Relaxed structures: amorphous Ge50Te33Se17

A learned potential made each cell by melting and quenching, and DFT then relaxed it at 0 K.

A cell of the glass, with its volume free (50 Ge, 17 Se and 33 Te atoms), relaxed in r2SCAN+rVV10:
100
Lattice="14.1605 0 0 0 14.1605 0 0 0 14.1605" pbc="T T T"
Te 13.893 11.047 0.121
Te 9.562 5.673 0.281
Ge 0.743 8.499 0.407
Ge 7.662 12.602 0.756
Te 8.859 1.674 0.939
Te 4.515 9.897 1.075
Ge 11.491 11.079 1.305
Ge 12.459 0.406 1.411
Ge 13.029 6.978 1.412
Ge 6.924 8.43 1.475
Te 5.922 4.095 1.562
Ge 4.119 6.1 1.701
Ge 4.609 1.806 1.778
Te 1.769 4.623 1.774
Te 2.5 13.02 2.1
Te 11.228 8.711 2.411
Se 7.988 10.715 2.432
Ge 11.043 2.269 2.451
Ge 11.115 4.898 2.514
Ge 0.608 0.706 2.679
Se 1.374 8.928 2.77
Ge 0.558 11.251 2.756
Se 11.36 12.903 2.883
Ge 2.457 2.419 3.061
Te 6.138 0.231 3.229
Ge 7.611 2.486 3.582
Ge 0.244 6.01 3.619
Ge 3.727 8.293 3.975
Se 9.361 5.22 4.189
Ge 6.249 10.838 4.2
Te 13.194 3.72 4.579
Te 9.955 1.435 4.773
Ge 9.525 8.288 4.813
Te 6.65 8.347 4.947
Ge 13.25 12.029 4.976
Se 0.459 14.11 4.982
Te 3.489 10.864 5.147
Se 5.25 5.327 5.207
Ge 2.579 2.813 5.592
Ge 6.215 3.189 5.592
Te 1.884 7.103 5.724
Ge 10.428 3.831 6.096
Te 10.009 10.735 6.053
Ge 7.544 11.717 6.199
Se 4.501 1.657 6.426
Ge 3.248 5.017 6.499
Te 11.324 7.042 6.496
Ge 0.321 2.3 6.585
Te 0.987 10.528 6.629
Te 7.924 14.048 7.413
Te 12.215 12.996 7.536
Te 7.854 3.566 7.627
Ge 3.963 10.295 7.821
Ge 1.444 12.919 7.83
Se 6.603 10.15 7.853
Te 0.085 4.722 7.98
Ge 7.853 6.318 8.043
Se 4.035 12.808 7.981
Se 12.152 8.928 8.182
Ge 9.557 9.177 8.36
Ge 13.347 0.983 8.456
Ge 3.932 4.768 8.913
Te 11.095 2.119 9.147
Ge 5.187 2.546 9.364
Ge 11.733 5.049 9.399
Te 5.372 6.899 9.378
Ge 10.185 13.594 9.668
Ge 6.461 13.999 9.703
Ge 6.994 11.51 9.818
Ge 1.694 5.351 9.939
Se 2.898 1.578 10.07
Ge 12.826 7.436 10.085
Te 1.319 7.948 10.115
Se 9.296 10.92 10.24
Te 9.193 6.041 10.43
Te 1.343 11.918 10.405
Ge 3.856 13.288 10.482
Ge 0.065 0.061 10.842
Ge 8.624 3.149 10.877
Te 4.954 10.457 11.279
Te 12.148 12.747 11.494
Te 8.283 0.251 11.676
Ge 12.62 4.659 11.746
Te 6.068 3.518 11.821
Ge 6.398 6.299 11.884
Se 0.857 4.469 12.035
Te 11.762 8.71 12.152
Ge 2.903 2.343 12.456
Se 0.949 0.719 13.118
Te 3.83 6.356 13.117
Ge 2.971 8.898 13.08
Se 12.028 2.78 13.156
Ge 9.672 3.321 13.188
Se 7.72 8.775 13.334
Ge 11.923 6.426 13.394
Ge 10.787 14.044 13.413
Ge 6.377 10.772 13.505
Ge 2.56 12.927 13.519
Te 4.75 0.435 13.572
Se 9.839 11.69 13.799

A cell of the glass, with its volume free (50 Ge, 17 Se and 33 Te atoms), relaxed in r2SCAN+rVV10:
100
Lattice="14.2433 0 0 0 14.2433 0 0 0 14.2433" pbc="T T T"
Se 2.326 0.837 0.227
Ge 4.483 11.891 0.284
Ge 3.954 6.32 0.521
Te 8.018 9.851 0.683
Ge 10.48 7.992 0.827
Te 12.346 5.789 0.89
Se 6.1 13.654 0.93
Te 9.767 14.089 1.035
Te 5.257 4.163 1.159
Ge 8.314 2.167 1.543
Te 11.674 10.221 2.033
Te 0.89 8.657 2.153
Ge 4.395 10.306 2.232
Ge 1.199 0.613 2.33
Se 7.969 6.247 2.294
Ge 3.45 7.981 2.284
Se 0.919 12.415 2.319
Te 13.006 1.626 2.562
Ge 7.86 12.837 2.604
Ge 13.737 6.555 3.019
Se 9.99 3.186 3.214
Ge 9.069 10.225 3.18
Ge 11.625 13.608 3.348
Ge 7.519 4.112 3.479
Te 1.224 4.58 3.48
Ge 2.945 11.785 3.634
Ge 9.131 7.685 3.791
Se 4.197 6.846 4.204
Te 6.16 10.475 4.181
Ge 11.552 6.998 4.271
Ge 4.216 13.873 4.31
Te 7.432 0.497 4.458
Ge 10.001 1.069 4.5
Te 2.138 1.36 4.76
Se 1.971 10.375 5.294
Ge 13.464 1.673 5.415
Ge 7.571 7.24 5.702
Ge 5.273 8.418 5.703
Se 12.259 8.928 5.696
Te 13.164 13.201 5.754
Ge 1.621 4.957 6.069
Te 11.569 5.089 6.06
Te 9.406 11.759 6.132
Ge 5.427 3.138 6.189
Te 7.779 4.638 6.252
Se 0.865 7.201 6.313
Te 4.631 13.207 6.857
Te 10.441 1.639 7.034
Ge 3.761 10.305 6.961
Ge 12.875 7.043 7.155
Te 4.008 5.21 7.306
Ge 2.786 0.793 7.539
Ge 10.835 9.986 7.54
Ge 11.105 13.364 7.533
Se 0.617 3.532 7.675
Ge 0.262 10.981 7.803
Te 8.762 8.185 7.878
Ge 7.49 10.671 8.268
Ge 1.247 13.265 8.508
Ge 5.993 2.169 8.571
Se 2.034 9.343 8.628
Te 6.917 14.014 9.326
Te 13.571 0.607 9.444
Ge 2.302 4.33 9.409
Ge 12.054 6.988 9.577
Se 11.374 4.716 9.673
Te 5.519 9.018 9.69
Te 7.849 3.615 9.842
Te 3.691 1.976 9.918
Ge 6.898 6.2 9.858
Se 13.223 10.724 9.96
Ge 11.716 12.887 10.215
Ge 13.699 4.149 10.405
Te 9.222 10.826 10.436
Ge 3.312 10.204 10.501
Te 0.075 6.776 10.845
Ge 10.198 8.343 10.82
Se 10.158 0.942 10.933
Te 2.45 12.738 10.885
Se 4.938 5.614 11.387
Ge 7.897 0.409 11.687
Se 8.494 6.877 11.746
Ge 0.489 0.801 12.011
Ge 0.373 11.227 12.034
Ge 6.885 9.166 12.166
Ge 7.214 2.738 12.271
Se 5.572 11.592 12.4
Te 2.667 8.984 12.744
Ge 4.785 3.448 12.823
Te 13.368 2.995 12.879
Ge 4.945 7.576 12.888
Te 11.717 9.082 12.875
Ge 11.086 1.485 13.142
Te 13.048 13.215 13.081
Ge 7.671 12.676 13.364
Te 9.353 3.615 13.655
Ge 0.128 7.293 13.778
Te 1.79 5.136 13.977
Ge 10.251 11.207 14.045
Ge 1.974 12.608 14.195

A cell of the glass, with its volume free (50 Ge, 17 Se and 33 Te atoms), relaxed in r2SCAN+rVV10:
100
Lattice="14.2004 0 0 0 14.2004 0 0 0 14.2004" pbc="T T T"
Te 7.047 8.847 0.188
Se 14.169 5.404 0.408
Te 14.1 0.762 0.555
Se 9.632 1.224 0.79
Te 3.641 13.449 0.805
Ge 6.471 0.253 0.918
Ge 12.129 4.241 0.893
Ge 9.838 12.857 0.923
Ge 10.729 6.211 1.44
Te 13.208 9.367 1.447
Se 8.454 5.792 1.501
Ge 3.208 9.251 1.548
Se 5.277 5.71 1.89
Ge 5.388 8.099 2.028
Te 2.748 3.155 2.106
Ge 12.936 2.43 2.341
Te 9.532 9.774 2.4
Ge 1.381 7.793 2.723
Te 11.962 12.721 2.809
Te 7.075 2.691 2.9
Se 7.951 13.233 2.868
Ge 3.109 5.65 3.014
Ge 11.474 8.079 3.005
Te 4.969 11.333 3.192
Ge 11.469 0.906 3.629
Ge 0.698 2.977 3.712
Ge 8.907 1.037 3.826
Ge 7.968 5.173 3.873
Ge 5.997 9.189 4.189
Te 1.278 13.165 4.224
Se 0.064 5.257 4.367
Te 10.446 4.155 4.546
Ge 8.374 9.549 4.69
Te 4.454 0.763 4.773
Te 1.962 9.173 5.073
Ge 5.968 12.708 5.339
Se 3.823 5.219 5.38
Ge 11.546 6.648 5.437
Ge 6.16 2.75 5.596
Ge 13.236 12.534 5.631
Ge 0.984 1.658 5.825
Te 12.282 9.525 5.88
Te 8.944 7.39 6.01
Se 8.782 11.474 6.045
Te 12.57 1.063 6.155
Ge 1.586 5.439 6.185
Ge 4.489 9.299 6.183
Te 8.309 1.115 6.48
Ge 2.6 13.885 6.477
Se 4.486 11.539 7.024
Ge 10.195 3.102 7.091
Ge 1.482 7.676 7.244
Ge 10.386 10.458 7.498
Se 0.884 3.6 7.587
Te 0.664 11.786 7.898
Ge 13.898 9.321 7.96
Te 12.389 5.881 8.119
Ge 3.784 7.92 8.227
Te 8.335 4.745 8.445
Se 6.92 8.899 8.535
Te 4.938 3.322 8.572
Se 11.047 12.508 8.574
Ge 9.289 8.795 9.036
Se 7.23 12.836 9.113
Ge 10.173 6.447 9.262
Ge 2.464 2.67 9.403
Ge 12.367 2.906 9.42
Ge 4.356 5.725 9.475
Te 2.951 9.837 9.833
Se 10.393 1.325 10.013
Ge 6.728 10.746 10.099
Ge 13.083 12.049 10.094
Ge 8.209 2.462 10.227
Te 12.6 9.325 10.241
Te 3.89 13.666 10.69
Te 0.055 1.065 10.848
Te 2.161 5.056 10.797
Ge 9.561 12.827 10.756
Ge 6.532 0.163 11.081
Te 8.971 10.089 11.388
Se 12.65 4.32 11.512
Te 6.078 6.075 11.492
Ge 10.664 5.603 11.582
Ge 4.731 10.713 11.636
Ge 1.025 8.82 11.809
Te 8.871 3.9 12.548
Ge 5.278 8.418 12.534
Ge 12.351 0.697 12.64
Te 11.609 12.429 12.797
Ge 3.335 0.861 12.881
Se 1.028 11.075 12.942
Ge 1.281 2.438 13.006
Te 5.486 2.404 13.089
Ge 4.034 4.767 13.07
Te 7.282 12.685 13.146
Se 10.956 7.312 13.354
Ge 11 2.605 13.513
Te 2.96 7.612 13.574
Ge 13.478 7.568 13.621
Ge 3.241 11.042 13.87

A cell of the glass, with its volume free (50 Ge, 17 Se and 33 Te atoms), relaxed in r2SCAN+rVV10:
100
Lattice="14.2706 0 0 0 14.2706 0 0 0 14.2706" pbc="T T T"
Ge 5.903 9.721 0.04
Ge 1.005 10.93 0.186
Se 9.359 0.399 0.365
Ge 11.067 11.995 0.399
Te 6.36 6.19 0.57
Ge 10.845 5.598 0.681
Te 5.711 2.169 0.829
Te 12.813 9.86 0.847
Ge 0.345 3.116 0.86
Se 2.262 6.694 1.049
Te 13.389 5.609 1.247
Ge 6.127 13.884 1.202
Ge 2.734 0.966 1.403
Ge 9.331 3.945 1.656
Ge 4.383 7.302 1.894
Se 4.529 9.655 2.064
Te 10.031 7.568 2.251
Te 9.211 11.377 2.342
Se 4.106 13.214 2.328
Ge 8.31 13.816 2.368
Ge 8.018 5.821 2.624
Te 12.671 13.891 2.598
Ge 0.996 14.013 2.921
Ge 10.564 2.872 3.465
Ge 13.201 10.326 3.522
Se 0.256 8.186 3.642
Te 1.51 11.505 3.718
Ge 13.091 2.384 3.757
Ge 12.538 6.222 4.019
Te 4.284 5.852 4.109
Ge 8.762 1.363 4.153
Ge 4.747 0.48 4.288
Te 2.094 1.365 4.816
Se 6.899 2.716 4.862
Ge 6.973 6.159 4.907
Te 7.058 8.84 5.026
Se 14.136 4.573 5.054
Ge 12.692 12.674 5.146
Te 10.26 4.648 5.369
Te 5.712 12.622 5.811
Te 11.243 8.327 5.924
Ge 1.054 8.504 5.868
Te 10.048 12.127 5.894
Ge 3.247 7.39 6.047
Ge 9.893 0.449 6.139
Te 12.486 1.092 6.219
Ge 1.655 10.903 6.324
Ge 7.809 4.247 6.604
Ge 5.13 8.824 6.807
Ge 4.051 11.164 7.179
Ge 13.032 3.876 7.256
Ge 13.397 8 7.318
Se 2.754 5.469 7.397
Ge 2.106 0.617 7.495
Te 4.569 1.813 7.666
Ge 9.269 8.779 7.822
Ge 5.243 5.011 7.998
Te 14.223 12.102 7.997
Te 8.634 1.112 8.348
Te 1.083 2.952 8.468
Se 5.945 7.433 8.569
Ge 10.133 12.543 8.738
Ge 6.17 13.72 8.802
Ge 13.21 9.857 8.871
Te 9.698 6.226 8.978
Te 13.552 6.113 9.095
Se 2.259 8.732 9.235
Se 10.904 10.13 9.4
Te 3.705 12.243 9.576
Se 11.488 2.977 9.713
Te 7.733 11.524 9.662
Ge 2.001 6.189 9.797
Ge 4.562 9.576 10.115
Ge 4.291 2.316 10.241
Se 4.904 4.622 10.445
Ge 10.072 1.343 10.674
Se 0.2 0.911 10.827
Ge 0.39 9.347 10.81
Ge 8.07 5.503 11.131
Ge 10.483 7.825 11.122
Ge 13.433 3.256 11.214
Te 11.405 13.396 11.253
Te 6.21 0.867 11.36
Te 7.776 8.265 11.49
Ge 8.192 2.745 11.682
Ge 2.281 1.815 11.77
Se 0.852 11.324 11.988
Ge 8.574 12.627 12.105
Se 0.238 7.523 12.308
Te 10.663 5.307 12.379
Te 4.169 8.404 12.576
Se 9.822 10.565 12.982
Ge 13.658 14.044 12.994
Te 2.097 3.981 13.14
Te 2.516 14.009 13.329
Te 5.937 12.231 13.4
Te 12.503 2.187 13.723
Ge 1.829 8.585 13.85
Ge 8.32 8.779 14.109
Ge 8.204 2.484 14.237

A cell of the glass, with its volume free (50 Ge, 17 Se and 33 Te atoms), relaxed in r2SCAN+rVV10:
100
Lattice="14.1031 0 0 0 14.1031 0 0 0 14.1031" pbc="T T T"
Te 1.763 6.708 0.441
Ge 6.793 9.865 0.358
Ge 5.688 3.743 0.523
Ge 7.408 5.983 0.548
Se 13.325 3.982 0.594
Se 3.091 2.79 0.733
Ge 10.943 3.517 0.684
Te 12.657 10.968 0.722
Ge 5.009 11.957 0.741
Se 11.764 7.071 0.911
Te 0.731 0.014 1.634
Te 3.121 10.198 1.566
Ge 10.092 10.374 1.58
Se 5.283 6.897 1.997
Ge 13.507 7.905 2.499
Se 8.66 0.155 2.613
Te 4.64 13.938 2.682
Se 8.655 6.007 2.767
Ge 3.317 4.123 2.889
Ge 9.722 3.717 2.997
Te 7.175 10.336 3.039
Ge 10.38 12.476 3.012
Ge 12.599 13.751 3.094
Ge 4.738 9.003 3.512
Ge 1.235 11.687 3.573
Te 5.853 3.228 3.726
Se 12.11 1.843 3.822
Ge 6.866 12.966 3.843
Te 13.637 5.529 3.955
Ge 6.455 5.915 4.035
Te 11.464 8.996 4.061
Ge 8.616 1.756 4.653
Se 1.351 9.492 4.742
Ge 3.179 12.885 4.704
Ge 11.149 4.918 4.768
Te 1.918 2.686 4.874
Te 3.166 6.497 5.319
Se 9.975 12.11 5.346
Te 13.717 12.927 5.335
Se 4.58 11.174 5.672
Ge 10.536 7.178 5.755
Ge 10.815 1.044 5.875
Te 8.048 8.148 5.932
Ge 0.523 7.029 6.068
Ge 12.005 10.862 6.139
Te 7.082 0.091 6.23
Ge 3.456 0.852 6.15
Ge 3.587 4.156 6.411
Ge 5.539 2.43 6.611
Se 8.022 4.234 6.725
Ge 2.713 9.921 6.714
Te 11.76 3.399 6.905
Ge 6.69 6.223 7.438
Ge 4.364 8.067 7.433
Te 11.803 7.953 7.905
Se 0.24 5.293 7.97
Se 1.118 11.167 7.988
Te 1.556 0.784 8.062
Se 11.851 13.923 8.207
Ge 8.43 9.532 8.275
Ge 9.791 4.421 8.455
Ge 10.879 11.545 8.537
Ge 2.437 4.543 8.578
Ge 5.891 10.056 8.639
Te 5.094 12.588 8.793
Ge 0.569 7.532 9.185
Te 5.169 2.061 9.644
Te 3.363 6.807 9.63
Ge 2.295 12.652 9.571
Te 9.158 2.047 9.697
Te 7.998 7.175 9.687
Ge 2.532 2.43 9.956
Ge 10.716 6.607 10.132
Te 8.858 12.581 10.079
Ge 6.142 4.564 10.301
Se 12.32 10.566 10.328
Te 12.965 2.881 10.45
Ge 11.454 0.646 10.558
Se 13.807 6.298 11.156
Te 6.119 9.956 11.338
Te 0.054 13.22 11.31
Ge 10.847 8.951 11.371
Ge 5.998 12.76 11.361
Ge 8.813 10.494 11.63
Ge 7.97 3.385 11.662
Te 2.172 9.674 11.738
Ge 0.751 1.679 11.805
Te 4.861 5.322 12.519
Ge 0.344 7.994 12.683
Te 9.742 4.965 12.833
Te 3.658 13.312 12.89
Ge 2.243 4.336 13.044
Ge 1.334 11.886 13.399
Te 7.031 1.739 13.453
Ge 12.248 8.817 13.466
Ge 3.845 8.379 13.703
Se 8.381 8.065 13.809
Te 8.567 11.867 13.853
Te 11.086 0.998 13.967
Ge 13.643 1.714 14.055

A cell of the glass, with its volume free (50 Ge, 17 Se and 33 Te atoms), relaxed in r2SCAN+rVV10:
100
Lattice="14.2162 0 0 0 14.2162 0 0 0 14.2162" pbc="T T T"
Se 3.504 1.076 0.279
Te 12.588 10.54 0.452
Ge 11.338 2.126 0.588
Te 11.65 6.268 0.665
Ge 4.481 6.099 1.066
Ge 6.783 12.591 1.159
Ge 13.553 1.381 1.545
Ge 0.092 7.266 1.621
Se 8.913 9.22 1.562
Se 1.923 12.172 1.639
Ge 5.351 0.435 1.677
Ge 0.574 4.758 1.661
Ge 6.757 2.554 1.803
Ge 8.431 6.769 1.827
Ge 10.787 12.117 2.104
Ge 2.018 0.499 2.201
Te 2.973 3.857 2.522
Te 2.662 8.082 2.459
Te 5.239 10.661 2.544
Te 9.397 2.211 2.56
Se 6.159 6.519 2.985
Ge 13.136 9.484 2.962
Te 13.127 3.468 3.329
Te 12.755 13.652 3.287
Te 8.229 12.812 3.381
Ge 0.376 11.57 3.454
Ge 6.563 4.215 3.742
Ge 7.708 10.131 3.762
Te 4.282 0.311 4.077
Te 9.894 6.651 4.052
Se 10.943 10.385 4.11
Ge 9.013 4.285 4.376
Ge 0.528 1.653 4.912
Ge 2.411 7.337 4.942
Ge 4.865 11.979 4.912
Ge 2.704 4.85 4.953
Te 2.333 11.001 5.172
Te 14.157 7.887 5.61
Te 5.003 3.992 5.9
Se 10.673 14.091 5.947
Te 7.381 1.538 6.047
Te 4.439 8.349 6.25
Ge 11.051 11.646 6.272
Se 1.11 3.648 6.37
Se 13.429 11.48 6.404
Ge 12.779 1.023 6.546
Ge 9.26 3.233 6.589
Te 2.247 14.186 6.943
Te 12.24 5.196 7.276
Se 7.532 6.879 7.332
Ge 8.491 13.666 7.353
Ge 11.433 2.748 7.647
Ge 5.215 6.207 7.715
Ge 14.013 13.462 7.732
Te 7.312 10.411 7.921
Ge 0.742 8.594 8.031
Se 10.771 8.587 8.018
Ge 2.67 2.359 8.148
Ge 8.494 4.947 8.223
Ge 2.35 10.639 8.221
Ge 9.922 10.848 8.514
Te 1.735 6.228 8.677
Ge 5.917 1.338 9.14
Ge 12.78 8.791 9.294
Se 4.584 12.714 9.33
Ge 10.675 5.496 9.38
Ge 0.615 12.061 9.548
Se 8.203 0.17 9.75
Te 6.799 3.95 9.916
Te 0.677 2.075 9.988
Ge 4.018 6.908 10.021
Te 11.09 2.975 10.323
Ge 7.123 9.633 10.423
Te 12.751 10.975 10.729
Te 2.848 9.439 10.813
Ge 5.063 10.967 10.931
Ge 1.302 13.949 11.014
Te 12.335 6.797 11.074
Ge 8.549 2.207 11.221
Ge 6.574 7.299 11.33
Ge 3.757 13.84 11.326
Se 4.901 1.655 11.421
Ge 1.26 5.413 11.603
Se 3.703 5.33 11.84
Te 9.004 10.784 11.835
Se 8.859 6.519 12.125
Se 4.488 12.18 12.949
Ge 10.772 8.122 12.98
Se 0.029 13.841 13.038
Ge 11.776 4.131 13.24
Te 0.637 7.697 13.227
Te 10.555 14.177 13.444
Te 7.821 0.128 13.476
Te 0.296 3.507 13.549
Ge 2.504 9.74 13.48
Te 5.694 8.447 13.585
Ge 0.659 11.601 13.784
Te 6.26 4.078 13.946
Ge 7.532 10.367 14.048
Ge 8.845 4.993 14.087
